Relaxed structures: In0.125Al0.625Ga0.25As0.3125Sb0.6875/Al0.8125Ga0.1875Sb on GaSb(001)

Each layer is strained to the substrate's lattice, and an alloy is one quasirandom cell.

Bulk In0.125Al0.625Ga0.25As0.3125Sb0.6875, strained in its (001) plane (10 Al, 5 As, 4 Ga, 2 In and 11 Sb atoms), relaxed in r2SCAN+rVV10:
32
Lattice="8.6394 0 0 0 8.6394 0 0 0 11.9635" pbc="T T T"
Al 0.006 0.107 0.68
Ga 0.02 4.207 0.67
In 4.305 4.345 0.704
Al 4.327 8.628 0.748
Sb 2.16 0.029 2.276
Sb 6.491 0.042 2.253
Sb 2.078 4.281 2.337
Sb 6.562 4.269 2.307
Al 2.137 6.486 3.785
Al 6.509 6.499 3.76
Al 2.269 2.145 3.916
Ga 6.398 2.131 3.874
As 4.351 2.143 5.34
Sb 8.619 2.141 5.333
Sb 4.328 6.483 5.297
Sb 8.635 6.51 5.321
Ga 4.391 4.229 6.744
Al 4.318 0.091 6.81
Ga 8.552 4.33 6.784
Al 8.635 0 6.881
As 6.476 4.375 8.146
As 6.483 8.579 8.127
As 2.141 0.044 8.192
Sb 2.148 4.294 8.226
Al 6.491 6.49 9.494
In 6.579 2.15 9.622
Al 2.146 6.608 9.583
Al 2.037 2.048 9.685
Sb 4.344 6.587 11.043
Sb 4.241 2.063 11.124
Sb 8.618 6.48 11.146
As 0.076 2.138 11.207

A superlattice of the two layers (34 Al, 6 As, 11 Ga, 3 In and 42 Sb atoms), relaxed in r2SCAN:
96
Lattice="8.6394 0 0 0 8.6394 0 0 0 36.5509" pbc="T T T"
Al 4.312 0.009 0.691
In 4.322 4.322 0.692
Al 0.004 0.029 0.752
Ga 8.63 4.278 0.768
Sb 2.187 0.035 2.285
Sb 6.449 0.032 2.255
Sb 2.103 4.283 2.349
Sb 6.53 4.291 2.365
Al 2.162 6.489 3.792
Al 6.473 6.517 3.798
Al 2.272 2.148 3.925
Ga 6.391 2.125 3.881
Sb 8.619 2.138 5.327
Sb -0.001 6.517 5.306
Sb 4.315 6.49 5.339
As 4.348 2.14 5.35
Al 4.313 0.098 6.824
Ga 4.388 4.224 6.756
Ga 8.553 4.334 6.771
Al 8.638 0.001 6.875
As 6.48 4.375 8.138
As 6.485 8.582 8.119
As 2.136 0.048 8.19
Sb 2.142 4.293 8.225
Al 6.493 6.493 9.476
In 6.577 2.151 9.613
Al 2.144 6.612 9.572
Al 2.037 2.047 9.679
Sb 4.347 6.593 11.021
Sb 4.24 2.064 11.117
Sb 8.615 6.484 11.123
As 0.075 2.135 11.188
Al 0 0.105 12.619
Ga 0.024 4.208 12.596
In 4.301 4.355 12.648
Al 4.338 8.624 12.698
Sb 2.157 0.02 14.199
Sb 6.5 0.037 14.211
Sb 6.574 4.269 14.225
Sb 2.066 4.291 14.268
Al 2.119 6.492 15.721
Al 6.532 6.475 15.695
Al 2.261 2.14 15.817
Ga 6.407 2.15 15.807
As 4.334 2.168 17.228
Sb 4.333 6.467 17.19
Sb 0 2.139 17.267
Sb 8.637 6.496 17.294
Al 4.335 0.098 18.646
Ga 4.33 4.236 18.668
Al 8.635 0.008 18.826
Al 0 4.307 18.78
Sb 2.215 0.018 20.265
Sb 6.435 0.009 20.288
Sb 2.201 4.295 20.254
Sb 6.448 4.299 20.269
Al 2.18 2.161 21.827
Al 6.465 2.16 21.839
Al 2.198 6.473 21.781
Ga 6.439 6.466 21.793
Sb 8.635 6.477 23.294
Sb 0.006 2.158 23.351
Sb 4.32 2.165 23.389
Sb 4.323 6.47 23.37
Al 0 4.331 24.873
Ga 4.322 4.322 24.903
Al 0 8.624 24.88
Al 4.323 8.633 24.911
Sb 2.164 4.323 26.425
Sb 6.478 4.322 26.425
Sb 2.157 8.633 26.442
Sb 6.486 8.635 26.444
Al 2.168 2.167 27.98
Al 6.473 2.167 27.979
Al 2.168 6.471 27.982
Al 6.473 6.471 27.98
Sb 4.323 2.164 29.548
Sb 8.637 2.174 29.512
Sb 0 6.466 29.507
Sb 4.321 6.473 29.538
Al 8.638 8.636 31.026
Ga 4.323 4.327 31.086
Al 8.637 4.325 31.07
Al 4.322 8.63 31.094
Sb 2.158 4.326 32.613
Sb 6.481 4.334 32.626
Sb 2.126 8.632 32.597
Sb 6.513 8.628 32.604
Al 2.136 2.153 34.136
Al 6.502 2.152 34.143
Al 2.121 6.485 34.163
Ga 6.517 6.49 34.168
Sb 4.317 2.08 35.618
Sb 4.324 6.566 35.625
Sb 0.001 2.167 35.724
Sb 8.633 6.462 35.785
